Relaxed structures: Zr4CAs4

Hydrostatic pressure was applied to Zr4CAs4. The atoms and the lattice relaxed at each pressure.

Zr4CAs4 (I4/mmm), at 1.5 GPa, relaxed in PBEsol (GPAW):
{"group": "I4/mmm", "cell": {"a": 4.617, "c": 21.298}, "sites": [["As", "4d", 0, 0.5, 0.25], ["As", "4e", 0, 0, 0.0755], ["C", "2b", 0, 0, 0.5], ["Zr", "4c", 0, 0.5, 0], ["Zr", "4e", 0, 0, 0.1969]]}

Zr4CAs4 (I4/mmm), at 3 GPa, relaxed in PBEsol (GPAW):
{"group": "I4/mmm", "cell": {"a": 4.602, "c": 21.085}, "sites": [["As", "4d", 0, 0.5, 0.25], ["As", "4e", 0, 0, 0.0756], ["C", "2b", 0, 0, 0.5], ["Zr", "4c", 0, 0.5, 0], ["Zr", "4e", 0, 0, 0.1972]]}

Zr4CAs4 (I4/mmm), at 6 GPa, relaxed in PBEsol (GPAW):
{"group": "I4/mmm", "cell": {"a": 4.577, "c": 20.665}, "sites": [["As", "4d", 0, 0.5, 0.25], ["As", "4e", 0, 0, 0.0758], ["C", "2b", 0, 0, 0.5], ["Zr", "4c", 0, 0.5, 0], ["Zr", "4e", 0, 0, 0.198]]}
